Relaxed surfaces of Y8N8HfF2 (R3m)

Miller indices refer to the conventional cell with roughly a = 3.4 Å, c = 78.4 Å. A slab's termination, or an adsorbate's site, needn't be the most stable one. Unless it was free, the lattice is the bulk crystal's, which may come from another functional.

A (0001) slab (2 F, 1 Hf, 8 N and 8 Y atoms), relaxed in r2SCAN+rVV10 with the first 11 atoms held:
19
Lattice="3.4296 0 0 -1.7148 2.9701 0 0 0 39.7897" pbc="T T F"
N 1.715 0.99 12.941
Y 0 1.98 14.419
N 0 0 15.802
Y 1.715 0.99 17.219
N 0 1.98 18.65
Y 0 0 20.026
N 1.715 0.99 21.496
Y 0 1.98 22.832
N 0 0 24.345
Hf 1.715 0.99 25.562
N 0 1.98 26.742
F 0 0 7.608
Y 1.715 0.99 8.838
N 0 1.98 10.038
Y 0 0 11.635
Y 0 0 28.189
N 1.715 0.99 29.724
Y 0 1.98 30.932
F 0 0 32.164

A (0 1 -1 20) slab (10 F, 5 Hf, 40 N and 40 Y atoms), relaxed in r2SCAN+rVV10 with the first 19 atoms held:
95
Lattice="3.4296 0 0 0 32.7563 0 0 0 25.62" pbc="T T F"
Y 1.715 28.431 12.445
N 0 29.987 12.382
F 0 26.886 12.515
N 0 0.739 12.558
Y 1.715 31.856 12.558
Y 1.715 2.514 12.663
N 0 4.214 12.71
Y 1.715 5.941 12.778
N 0 7.68 12.854
Y 1.715 9.375 12.898
N 0 11.145 12.998
Y 1.715 12.807 13.017
N 0 17.717 13.014
N 0 14.611 13.143
Hf 1.715 16.178 13.089
Y 1.715 19.471 13.102
F 0 24.411 13.122
N 0 21.288 13.238
Y 1.715 22.85 13.181
N 0 0.967 7.742
F 0 30.639 7.666
Y 1.715 32.241 7.686
Y 1.715 2.806 7.84
N 0 4.41 7.917
Y 1.715 6.169 7.967
N 0 7.846 8.056
Y 1.715 9.558 8.092
Y 1.715 26.14 8.145
F 0 27.573 8.059
N 0 11.279 8.185
Y 1.715 12.948 8.228
N 0 14.704 8.336
Y 1.715 16.318 8.393
Y 1.715 22.79 8.435
N 0 21.079 8.454
N 0 24.625 8.478
N 0 18.065 8.568
Hf 1.715 19.582 8.663
Y 0 30.271 9.996
N 1.715 31.85 9.952
F 1.715 28.743 10.098
Y 0 0.938 10.186
N 1.715 2.59 10.167
Y 0 4.343 10.301
N 1.715 6.041 10.32
Y 0 7.758 10.419
N 1.715 9.479 10.454
Y 0 11.172 10.544
F 1.715 26.169 10.464
N 1.715 12.91 10.58
Y 0 14.563 10.7
N 1.715 19.442 10.716
Y 0 24.611 10.749
N 1.715 16.354 10.762
Hf 0 17.87 10.821
N 1.715 23.027 10.839
Y 0 21.232 10.851
Y 0 26.58 14.806
N 1.715 28.159 14.797
Y 0 30.042 14.88
Y 0 0.704 15.02
F 1.715 25.005 14.994
N 1.715 31.709 14.978
N 1.715 2.422 15.126
Y 0 4.137 15.159
N 1.715 5.879 15.265
Y 0 7.571 15.274
Y 0 10.985 15.309
Hf 0 14.439 15.349
N 1.715 9.336 15.375
N 1.715 12.812 15.442
N 1.715 15.936 15.392
Y 0 17.683 15.426
Y 0 21.021 15.609
N 1.715 19.472 15.678
F 1.715 22.649 15.811
N 0 26.349 17.071
Y 1.715 24.786 17.236
Y 1.715 28.267 17.195
N 0 29.834 17.246
Y 1.715 31.677 17.322
N 0 0.588 17.393
Y 1.715 2.341 17.472
N 0 4.091 17.525
Hf 1.715 12.649 17.5
Y 1.715 5.785 17.607
N 0 7.611 17.648
N 0 14.186 17.609
Y 1.715 9.246 17.694
N 0 11.188 17.669
Y 1.715 15.866 17.742
N 0 17.601 17.866
Y 1.715 19.108 17.949
F 0 20.686 17.943
F 0 23.619 18.046

A (0 1 -1 11) slab (8 F, 4 Hf, 32 N and 32 Y atoms), relaxed in r2SCAN+rVV10 with the first 46 atoms held:
76
Lattice="3.4296 0 0 1.7148 28.2756 0 0 0 30.5365" pbc="T T F"
N 1.715 3.48 11.966
Y 3.43 21.442 11.953
N 1.715 19.753 12.321
Hf 3.43 2.01 12.426
Y 3.43 18.096 12.702
N 1.715 0.506 12.871
N 1.715 16.351 13.047
F 3.43 8.843 13.132
Y 1.715 27.004 13.202
Y 3.43 14.765 13.458
Y 1.715 7.347 13.58
N 3.43 25.39 13.601
N 1.715 12.911 13.757
Y 1.715 23.651 13.948
N 3.43 5.849 14.028
Y 3.43 11.421 14.208
N 3.43 22 14.332
Y 1.715 4.057 14.353
N 3.43 2.336 14.707
F 1.715 9.943 14.664
Y 1.715 20.298 14.694
N 3.43 18.609 15.062
Hf 1.715 0.866 15.167
Y 1.715 16.952 15.443
N 1.715 27.638 15.612
N 3.43 15.207 15.788
F 1.715 7.699 15.873
Y 3.43 25.86 15.943
Y 1.715 13.621 16.199
Y 3.43 6.203 16.321
N 1.715 24.246 16.342
N 3.43 11.767 16.498
Y 3.43 22.508 16.689
N 1.715 4.705 16.769
Y 1.715 10.277 16.949
Y 3.43 2.913 17.094
N 1.715 20.856 17.073
N 1.715 1.192 17.448
F 3.43 8.799 17.405
Y 3.43 19.154 17.435
N 1.715 17.465 17.803
Hf 1.715 27.998 17.908
Y 3.43 15.808 18.184
N 3.43 26.494 18.353
N 1.715 14.063 18.529
Y 1.715 24.716 18.684
F 3.43 10.254 6.924
Y 1.715 9.102 7.726
N 3.43 7.758 8.491
Y 1.715 6.031 8.926
N 3.43 4.419 9.38
Hf 1.715 3.044 9.949
F 1.715 9.82 9.889
N 3.43 1.553 10.26
Y 3.43 28.108 10.572
Y 3.43 8.384 10.675
N 1.715 26.509 10.919
N 1.715 6.925 11.215
Y 3.43 24.796 11.272
N 1.715 23.151 11.65
Y 3.43 5.197 11.682
Y 3.43 12.469 18.912
N 3.43 23.081 18.996
N 1.715 10.653 19.321
Y 1.715 21.36 19.392
N 3.43 19.692 19.723
Y 3.43 9.172 19.824
Y 1.715 18.015 20.126
F 1.715 7.707 20.546
N 3.43 16.328 20.472
Y 1.715 14.698 20.843
N 3.43 12.984 21.228
Y 1.715 11.478 21.654
N 3.43 9.691 22.023
Y 1.715 8.324 22.736
F 3.43 7.138 23.489
